Relaxed structures from a DFT study of MoOCl4 adsorbed on Mo(110) precovered with 8.0 Cl per nm²

They can include metastable forms and reference structures, such as a clean host or a free molecule. Learned potentials proposed many of the starting structures, and made any amorphous part.

A slab (Cl13Mo65O, net moment 1.1 μB), relaxed in rev-vdW-DF2 with the first 32 atoms held:
79
Lattice="10.9074 0 0 -3.6358 10.2836 0 0 0 27.5" pbc="T T F"
Mo 0 0 6
Mo 2.727 0 6
Mo 5.454 0 6
Mo 8.181 0 6
Mo -0.909 2.571 6
Mo 1.818 2.571 6
Mo 4.545 2.571 6
Mo 7.272 2.571 6
Mo -1.818 5.142 6
Mo 0.909 5.142 6
Mo 3.636 5.142 6
Mo 6.363 5.142 6
Mo -2.727 7.713 6
Mo 0 7.713 6
Mo 2.727 7.713 6
Mo 5.454 7.713 6
Mo 0.909 1.285 8.226
Mo 3.636 1.285 8.226
Mo 6.363 1.285 8.226
Mo 9.089 1.285 8.226
Mo 0 3.856 8.226
Mo 2.727 3.856 8.226
Mo 5.454 3.856 8.226
Mo 8.181 3.856 8.226
Mo -0.909 6.427 8.226
Mo 1.818 6.427 8.226
Mo 4.545 6.427 8.226
Mo 7.272 6.427 8.226
Mo -1.818 8.998 8.226
Mo 0.909 8.998 8.226
Mo 3.636 8.998 8.226
Mo 6.363 8.998 8.226
Mo 10.895 0.009 10.4
Mo 1.816 2.57 10.43
Mo 7.288 2.559 10.414
Mo 0.891 5.141 10.426
Mo 2.725 7.73 10.425
Mo 5.452 7.713 10.434
Mo 5.445 -0.001 10.482
Mo 8.194 0.026 10.465
Mo 4.541 2.564 10.487
Mo 9.982 2.55 10.467
Mo -1.817 5.146 10.477
Mo 3.622 5.148 10.452
Mo 6.36 5.154 10.494
Mo -2.707 7.687 10.502
Mo 0.014 7.702 10.518
Mo -0.879 10.275 10.506
Mo 0.051 3.895 12.501
Mo 3.611 8.943 12.497
Mo 0.903 1.251 12.65
Mo 3.599 1.306 12.631
Mo 5.511 3.815 12.567
Mo 2.76 3.892 12.629
Mo 1.812 6.439 12.628
Mo 7.251 6.444 12.622
Mo -1.863 9.03 12.552
Mo 6.395 9.014 12.641
Mo 6.365 1.333 12.68
Mo 9.091 1.281 12.654
Mo 8.14 3.832 12.674
Mo 4.506 6.392 12.682
Mo -0.866 6.402 12.867
Mo 0.953 8.96 12.873
Cl 5.953 7.442 14.548
Cl 10.392 0.334 14.578
Cl 4.922 0.579 14.595
Cl 2.192 2.205 14.596
Cl 7.832 2.165 14.613
Cl 4.373 4.62 14.592
Cl 0.64 5.256 14.567
Cl 8.377 5.436 14.594
Cl 2.57 7.955 14.593
Cl -0.823 8.283 14.643
Cl -0.338 2.965 16.954
Cl 2.31 0.079 17.38
O 2.98 3.408 17.408
Mo 1.753 2.283 17.583
Cl 1.358 2.281 19.814

A slab (Cl13Mo65O, net moment 1 μB), relaxed in rev-vdW-DF2 with the first 32 atoms held:
79
Lattice="10.9074 0 0 -3.6358 10.2836 0 0 0 27.5" pbc="T T F"
Mo 0 0 6
Mo 2.727 0 6
Mo 5.454 0 6
Mo 8.181 0 6
Mo -0.909 2.571 6
Mo 1.818 2.571 6
Mo 4.545 2.571 6
Mo 7.272 2.571 6
Mo -1.818 5.142 6
Mo 0.909 5.142 6
Mo 3.636 5.142 6
Mo 6.363 5.142 6
Mo -2.727 7.713 6
Mo 0 7.713 6
Mo 2.727 7.713 6
Mo 5.454 7.713 6
Mo 0.909 1.285 8.226
Mo 3.636 1.285 8.226
Mo 6.363 1.285 8.226
Mo 9.089 1.285 8.226
Mo 0 3.856 8.226
Mo 2.727 3.856 8.226
Mo 5.454 3.856 8.226
Mo 8.181 3.856 8.226
Mo -0.909 6.427 8.226
Mo 1.818 6.427 8.226
Mo 4.545 6.427 8.226
Mo 7.272 6.427 8.226
Mo -1.818 8.998 8.226
Mo 0.909 8.998 8.226
Mo 3.636 8.998 8.226
Mo 6.363 8.998 8.226
Mo 4.53 2.577 10.436
Mo 6.385 5.139 10.424
Mo -0.01 7.722 10.421
Mo 5.437 7.71 10.441
Mo -3.624 10.267 10.406
Mo 5.46 0.008 10.453
Mo 1.821 2.57 10.477
Mo 7.261 2.594 10.487
Mo 9.98 2.594 10.498
Mo -1.817 5.14 10.459
Mo 0.93 5.118 10.51
Mo 3.639 5.12 10.471
Mo -2.717 7.738 10.466
Mo 2.718 7.733 10.472
Mo -0.916 10.26 10.471
Mo 4.538 10.282 10.493
Mo 3.69 1.347 12.513
Mo 7.246 6.375 12.509
Mo 0.874 1.232 12.642
Mo 9.138 1.243 12.555
Mo -0.005 3.847 12.605
Mo -0.892 6.449 12.65
Mo 1.801 6.446 12.571
Mo 4.533 6.463 12.558
Mo 6.389 1.334 12.651
Mo 5.426 3.901 12.668
Mo -1.826 8.992 12.663
Mo 0.908 8.98 12.67
Mo 3.614 8.998 12.658
Mo 6.351 9.015 12.684
Mo 2.791 3.896 12.924
Mo 8.147 3.881 12.869
Cl 1.126 2.773 14.546
Cl 8.069 2.012 14.626
Cl 4.276 2.688 14.606
Cl -1.115 4.874 14.588
Cl 6.665 5.04 14.576
Cl -0.513 8.116 14.587
Cl 4.946 8.05 14.555
Cl -3.151 9.846 14.605
Cl 2.275 9.881 14.575
Cl 2.512 5.641 14.829
O 4.745 6.028 17.05
Cl 1.796 7.676 17.368
Cl 2.391 3.693 17.63
Mo 3.161 5.846 17.558
Cl 3.376 6.027 19.81

A slab (Cl13Mo65O, net moment 1 μB), relaxed in rev-vdW-DF2 with the first 32 atoms held:
79
Lattice="10.9074 0 0 -3.6358 10.2836 0 0 0 27.5" pbc="T T F"
Mo 0 0 6
Mo 2.727 0 6
Mo 5.454 0 6
Mo 8.181 0 6
Mo -0.909 2.571 6
Mo 1.818 2.571 6
Mo 4.545 2.571 6
Mo 7.272 2.571 6
Mo -1.818 5.142 6
Mo 0.909 5.142 6
Mo 3.636 5.142 6
Mo 6.363 5.142 6
Mo -2.727 7.713 6
Mo 0 7.713 6
Mo 2.727 7.713 6
Mo 5.454 7.713 6
Mo 0.909 1.285 8.226
Mo 3.636 1.285 8.226
Mo 6.363 1.285 8.226
Mo 9.089 1.285 8.226
Mo 0 3.856 8.226
Mo 2.727 3.856 8.226
Mo 5.454 3.856 8.226
Mo 8.181 3.856 8.226
Mo -0.909 6.427 8.226
Mo 1.818 6.427 8.226
Mo 4.545 6.427 8.226
Mo 7.272 6.427 8.226
Mo -1.818 8.998 8.226
Mo 0.909 8.998 8.226
Mo 3.636 8.998 8.226
Mo 6.363 8.998 8.226
Mo 0.004 0.017 10.365
Mo 1.808 2.578 10.427
Mo 3.64 5.127 10.366
Mo 2.744 7.684 10.437
Mo 5.455 7.717 10.418
Mo 8.16 7.745 10.432
Mo -0.9 2.579 10.49
Mo 4.543 2.559 10.459
Mo 7.269 2.575 10.53
Mo -1.814 5.136 10.505
Mo 0.916 5.133 10.511
Mo 6.366 5.162 10.462
Mo 0.003 7.711 10.499
Mo -0.916 10.281 10.492
Mo 1.834 10.274 10.487
Mo 4.542 10.262 10.468
Mo 4.377 6.297 12.521
Mo 6.575 9.127 12.531
Mo 0.884 1.163 12.586
Mo 3.664 1.353 12.571
Mo 2.811 3.968 12.559
Mo -1.059 6.517 12.574
Mo 1.03 8.896 12.613
Mo 6.365 1.237 12.683
Mo 9.051 1.314 12.654
Mo 5.518 3.798 12.72
Mo 8.167 3.876 12.66
Mo 7.204 6.439 12.668
Mo 3.698 8.98 12.668
Mo 0.06 3.786 12.789
Mo 1.746 6.444 12.777
Mo -1.694 8.958 12.812
Cl 5.463 7.72 14.275
Cl 1.687 2.685 14.419
Cl 7.572 0.236 14.631
Cl 4.999 2.14 14.61
Cl 9.4 2.909 14.606
Cl 6.908 4.861 14.61
Cl 3.23 5.491 14.601
Cl 0.092 5.739 14.565
Cl -3.188 9.967 14.608
Cl -0.075 9.29 14.809
Cl -2.092 7.353 16.61
Cl 2.123 7.934 16.774
Mo -0.099 8.33 17.277
O -0.341 9.859 17.895
Cl 0.007 7.005 19.13

A slab (Cl13Mo65O, net moment 1 μB), relaxed in rev-vdW-DF2 with the first 32 atoms held:
79
Lattice="10.9074 0 0 -3.6358 10.2836 0 0 0 27.5" pbc="T T F"
Mo 0 0 6
Mo 2.727 0 6
Mo 5.454 0 6
Mo 8.181 0 6
Mo -0.909 2.571 6
Mo 1.818 2.571 6
Mo 4.545 2.571 6
Mo 7.272 2.571 6
Mo -1.818 5.142 6
Mo 0.909 5.142 6
Mo 3.636 5.142 6
Mo 6.363 5.142 6
Mo -2.727 7.713 6
Mo 0 7.713 6
Mo 2.727 7.713 6
Mo 5.454 7.713 6
Mo 0.909 1.285 8.226
Mo 3.636 1.285 8.226
Mo 6.363 1.285 8.226
Mo 9.089 1.285 8.226
Mo 0 3.856 8.226
Mo 2.727 3.856 8.226
Mo 5.454 3.856 8.226
Mo 8.181 3.856 8.226
Mo -0.909 6.427 8.226
Mo 1.818 6.427 8.226
Mo 4.545 6.427 8.226
Mo 7.272 6.427 8.226
Mo -1.818 8.998 8.226
Mo 0.909 8.998 8.226
Mo 3.636 8.998 8.226
Mo 6.363 8.998 8.226
Mo 10.893 0.011 10.412
Mo 1.829 2.57 10.444
Mo 7.288 2.559 10.407
Mo 0.893 5.142 10.427
Mo 2.742 7.716 10.425
Mo 2.733 0.005 10.494
Mo 5.441 0 10.455
Mo 8.19 0.026 10.468
Mo 9.991 2.545 10.467
Mo 4.547 2.564 10.486
Mo -1.814 5.139 10.466
Mo 3.628 5.157 10.486
Mo 6.346 5.166 10.503
Mo -2.71 7.686 10.502
Mo 0.007 7.695 10.483
Mo 5.45 7.711 10.462
Mo 0.062 3.894 12.504
Mo 3.589 8.948 12.502
Mo 5.511 3.822 12.563
Mo 2.769 3.879 12.615
Mo 1.819 6.441 12.641
Mo 7.273 6.425 12.611
Mo -1.869 9.028 12.557
Mo 0.921 1.264 12.673
Mo 3.624 1.294 12.663
Mo 6.362 1.316 12.676
Mo 9.087 1.283 12.652
Mo 8.15 3.823 12.654
Mo 0.884 8.966 12.656
Mo 6.393 9.01 12.651
Mo -0.856 6.406 12.866
Mo 4.494 6.445 12.884
Cl 4.987 0.43 14.581
Cl 10.382 0.374 14.579
Cl 2.244 2.153 14.642
Cl 7.796 2.16 14.602
Cl 4.447 4.578 14.634
Cl 0.654 5.249 14.564
Cl 8.424 5.396 14.578
Cl 6.132 7.441 14.586
Cl 2.998 7.631 14.592
Cl -0.8 8.258 14.624
Cl -0.162 2.939 17.013
O 3.185 3.275 17.413
Cl -1.208 10.251 17.375
Mo 1.926 2.184 17.575
Cl 1.564 2.165 19.813

A slab (Cl13Mo65O, net moment 0.8 μB), relaxed in rev-vdW-DF2 with the first 32 atoms held:
79
Lattice="10.9074 0 0 -3.6358 10.2836 0 0 0 27.5" pbc="T T F"
Mo 0 0 6
Mo 2.727 0 6
Mo 5.454 0 6
Mo 8.181 0 6
Mo -0.909 2.571 6
Mo 1.818 2.571 6
Mo 4.545 2.571 6
Mo 7.272 2.571 6
Mo -1.818 5.142 6
Mo 0.909 5.142 6
Mo 3.636 5.142 6
Mo 6.363 5.142 6
Mo -2.727 7.713 6
Mo 0 7.713 6
Mo 2.727 7.713 6
Mo 5.454 7.713 6
Mo 0.909 1.285 8.226
Mo 3.636 1.285 8.226
Mo 6.363 1.285 8.226
Mo 9.089 1.285 8.226
Mo 0 3.856 8.226
Mo 2.727 3.856 8.226
Mo 5.454 3.856 8.226
Mo 8.181 3.856 8.226
Mo -0.909 6.427 8.226
Mo 1.818 6.427 8.226
Mo 4.545 6.427 8.226
Mo 7.272 6.427 8.226
Mo -1.818 8.998 8.226
Mo 0.909 8.998 8.226
Mo 3.636 8.998 8.226
Mo 6.363 8.998 8.226
Mo 5.465 0.012 10.405
Mo 8.173 0.013 10.427
Mo 4.556 2.565 10.425
Mo 7.276 2.569 10.391
Mo 9.982 2.569 10.43
Mo 6.371 5.134 10.421
Mo 9.083 5.132 10.404
Mo 1.813 2.575 10.511
Mo 0.892 5.136 10.516
Mo 3.615 5.155 10.539
Mo -2.709 7.717 10.463
Mo 0 7.719 10.464
Mo 2.728 7.724 10.519
Mo 5.446 7.716 10.514
Mo -3.623 10.272 10.502
Mo -0.907 10.266 10.455
Mo 6.386 1.256 12.505
Mo 8.209 3.849 12.498
Mo 3.633 1.273 12.646
Mo 0.828 1.356 12.588
Mo 2.761 3.833 12.63
Mo -1.024 6.329 12.581
Mo 4.576 6.398 12.632
Mo 7.264 6.433 12.649
Mo 0.956 9.134 12.567
Mo 6.256 9.061 12.595
Mo 9.107 1.277 12.706
Mo 5.547 3.795 12.66
Mo 0.032 3.815 12.755
Mo 1.726 6.473 12.809
Mo -1.734 8.932 12.773
Mo 3.686 8.986 12.769
Cl 4.146 2.86 14.535
Cl -1.569 4.676 14.548
Cl -0.009 7.738 14.471
Cl 7.469 8.209 14.545
Cl 2.031 0.513 14.558
Cl 1.53 4.634 14.617
Cl 5.938 5.428 14.552
Cl 3.367 7.27 14.584
Cl 2.44 10.235 14.592
Cl 9.48 1.327 15.154
Cl 6.942 2.792 16.477
Cl 5.023 8.986 16.887
Mo 8.135 0.939 17.241
Cl 6.289 0.297 18.438
O 9.222 1.51 18.362

A slab (Cl13Mo65O, net moment 0.5 μB), relaxed in rev-vdW-DF2 with the first 32 atoms held:
79
Lattice="10.9074 0 0 -3.6358 10.2836 0 0 0 27.5" pbc="T T F"
Mo 0 0 6
Mo 2.727 0 6
Mo 5.454 0 6
Mo 8.181 0 6
Mo -0.909 2.571 6
Mo 1.818 2.571 6
Mo 4.545 2.571 6
Mo 7.272 2.571 6
Mo -1.818 5.142 6
Mo 0.909 5.142 6
Mo 3.636 5.142 6
Mo 6.363 5.142 6
Mo -2.727 7.713 6
Mo 0 7.713 6
Mo 2.727 7.713 6
Mo 5.454 7.713 6
Mo 0.909 1.285 8.226
Mo 3.636 1.285 8.226
Mo 6.363 1.285 8.226
Mo 9.089 1.285 8.226
Mo 0 3.856 8.226
Mo 2.727 3.856 8.226
Mo 5.454 3.856 8.226
Mo 8.181 3.856 8.226
Mo -0.909 6.427 8.226
Mo 1.818 6.427 8.226
Mo 4.545 6.427 8.226
Mo 7.272 6.427 8.226
Mo -1.818 8.998 8.226
Mo 0.909 8.998 8.226
Mo 3.636 8.998 8.226
Mo 6.363 8.998 8.226
Mo 1.817 2.572 10.447
Mo 6.347 5.147 10.439
Mo 2.74 7.701 10.44
Mo 8.167 7.724 10.442
Mo 4.56 10.277 10.44
Mo 2.733 0.004 10.454
Mo 5.431 0.016 10.482
Mo -0.908 2.577 10.458
Mo 4.543 2.566 10.456
Mo 7.273 2.571 10.463
Mo -1.795 5.126 10.485
Mo 0.903 5.139 10.458
Mo 3.651 5.162 10.455
Mo -0.001 7.712 10.464
Mo 5.453 7.713 10.547
Mo 7.257 10.265 10.456
Mo 6.4 1.245 12.537
Mo 0.933 1.32 12.532
Mo 2.703 3.824 12.53
Mo 8.149 3.896 12.543
Mo -0.955 6.445 12.543
Mo 0.963 8.977 12.534
Mo 9.129 1.31 12.676
Mo 5.416 3.832 12.672
Mo 1.807 6.384 12.674
Mo 4.507 6.377 12.656
Mo 7.328 6.376 12.688
Mo 3.58 9.043 12.695
Mo 6.396 9.048 12.654
Mo -1.81 9.05 12.669
Mo 3.582 1.332 12.92
Mo 0.055 3.814 12.934
Cl 7.711 8.08 14.542
Cl 5.363 2.108 14.579
Cl 1.793 2.604 14.578
Cl 9.181 3.032 14.601
Cl 5.834 5.455 14.578
Cl 0.208 5.751 14.591
Cl 3.194 7.329 14.575
Cl -0.215 9.687 14.556
Cl 5.075 9.965 14.579
Cl 0.889 0.143 17.025
Cl -1.121 7.685 17.306
Cl 3.548 1.822 17.505
Cl 1.577 9.385 17.536
Mo -0.661 9.886 17.948
O -0.865 9.859 19.596

A slab (Cl13Mo65O, net moment 2 μB), relaxed in rev-vdW-DF2 with the first 32 atoms held:
79
Lattice="10.9074 0 0 -3.6358 10.2836 0 0 0 27.5" pbc="T T F"
Mo 0 0 6
Mo 2.727 0 6
Mo 5.454 0 6
Mo 8.181 0 6
Mo -0.909 2.571 6
Mo 1.818 2.571 6
Mo 4.545 2.571 6
Mo 7.272 2.571 6
Mo -1.818 5.142 6
Mo 0.909 5.142 6
Mo 3.636 5.142 6
Mo 6.363 5.142 6
Mo -2.727 7.713 6
Mo 0 7.713 6
Mo 2.727 7.713 6
Mo 5.454 7.713 6
Mo 0.909 1.285 8.226
Mo 3.636 1.285 8.226
Mo 6.363 1.285 8.226
Mo 9.089 1.285 8.226
Mo 0 3.856 8.226
Mo 2.727 3.856 8.226
Mo 5.454 3.856 8.226
Mo 8.181 3.856 8.226
Mo -0.909 6.427 8.226
Mo 1.818 6.427 8.226
Mo 4.545 6.427 8.226
Mo 7.272 6.427 8.226
Mo -1.818 8.998 8.226
Mo 0.909 8.998 8.226
Mo 3.636 8.998 8.226
Mo 6.363 8.998 8.226
Mo 1.815 2.569 10.419
Mo 3.64 5.139 10.422
Mo -0.017 7.725 10.442
Mo 5.454 7.716 10.42
Mo -3.621 10.274 10.37
Mo 5.457 0.011 10.482
Mo 8.161 0.002 10.482
Mo 4.558 2.577 10.481
Mo 7.258 2.58 10.535
Mo 9.991 2.589 10.482
Mo 0.892 5.141 10.467
Mo 6.362 5.128 10.482
Mo 9.08 5.135 10.483
Mo -2.714 7.724 10.467
Mo 2.722 7.728 10.467
Mo -0.916 10.268 10.466
Mo 9.159 1.237 12.535
Mo 3.667 1.357 12.53
Mo 7.214 6.376 12.531
Mo 0.879 1.235 12.62
Mo 0.061 3.851 12.605
Mo 2.737 4.014 12.649
Mo 4.398 6.364 12.648
Mo 1.756 6.471 12.631
Mo 3.661 8.943 12.604
Mo 6.403 9.046 12.618
Mo -0.9 6.441 12.673
Mo -1.845 9.017 12.663
Mo 0.9 8.986 12.673
Mo 6.355 1.294 12.817
Mo 8.17 3.862 12.819
Mo 5.465 3.849 12.862
O 4.066 4.836 14.166
Cl 1.428 2.821 14.447
Cl 5.091 7.996 14.442
Cl 8.146 1.953 14.632
Cl 4.796 2.082 14.622
Cl -1.01 4.813 14.586
Cl 6.906 5.068 14.624
Cl -0.628 8.157 14.591
Cl 2.399 9.63 14.587
Cl -3.182 9.965 14.61
Cl 1.869 6.39 15.121
Mo 3.725 5.074 16.146
Cl 5.419 3.872 17.183
Cl 2.154 3.962 17.331
Cl 4.264 6.926 17.324

A slab (Cl9Mo64), relaxed in rev-vdW-DF2 with the first 32 atoms held:
73
Lattice="10.9074 0 0 -3.6358 10.2836 0 0 0 27.5" pbc="T T F"
Mo 0 0 6
Mo 2.727 0 6
Mo 5.454 0 6
Mo 8.181 0 6
Mo -0.909 2.571 6
Mo 1.818 2.571 6
Mo 4.545 2.571 6
Mo 7.272 2.571 6
Mo -1.818 5.142 6
Mo 0.909 5.142 6
Mo 3.636 5.142 6
Mo 6.363 5.142 6
Mo -2.727 7.713 6
Mo 0 7.713 6
Mo 2.727 7.713 6
Mo 5.454 7.713 6
Mo 0.909 1.285 8.226
Mo 3.636 1.285 8.226
Mo 6.363 1.285 8.226
Mo 9.089 1.285 8.226
Mo 0 3.856 8.226
Mo 2.727 3.856 8.226
Mo 5.454 3.856 8.226
Mo 8.181 3.856 8.226
Mo -0.909 6.427 8.226
Mo 1.818 6.427 8.226
Mo 4.545 6.427 8.226
Mo 7.272 6.427 8.226
Mo -1.818 8.998 8.226
Mo 0.909 8.998 8.226
Mo 3.636 8.998 8.226
Mo 6.363 8.998 8.226
Mo 1.817 2.579 10.429
Mo 4.554 2.557 10.435
Mo 3.653 5.129 10.41
Mo 6.379 5.138 10.435
Mo -0.021 7.728 10.431
Mo 5.446 7.711 10.429
Mo -3.624 10.276 10.426
Mo 5.461 0.003 10.482
Mo 8.153 0.005 10.504
Mo 7.258 2.581 10.525
Mo 9.985 2.595 10.504
Mo 0.901 5.147 10.478
Mo 9.089 5.133 10.482
Mo -2.713 7.735 10.467
Mo 2.719 7.718 10.478
Mo -0.925 10.264 10.467
Mo 3.654 1.332 12.505
Mo 1.857 6.4 12.549
Mo 7.234 6.394 12.505
Mo 9.13 1.257 12.552
Mo 0.028 3.858 12.646
Mo 2.695 3.906 12.608
Mo 4.487 6.441 12.608
Mo 3.643 8.972 12.646
Mo 0.908 1.313 12.664
Mo 5.391 3.901 12.656
Mo -0.877 6.451 12.663
Mo -1.836 9.011 12.666
Mo 0.897 8.96 12.663
Mo 6.336 8.99 12.664
Mo 6.325 1.328 12.84
Mo 8.128 3.878 12.84
Cl 4.737 2.328 14.575
Cl 1.419 2.958 14.581
Cl -1.103 4.849 14.61
Cl 6.656 5.042 14.575
Cl 4.956 7.96 14.581
Cl -0.57 8.116 14.608
Cl 2.332 9.707 14.61
Cl -3.178 9.96 14.575
Cl 8.092 1.991 14.653
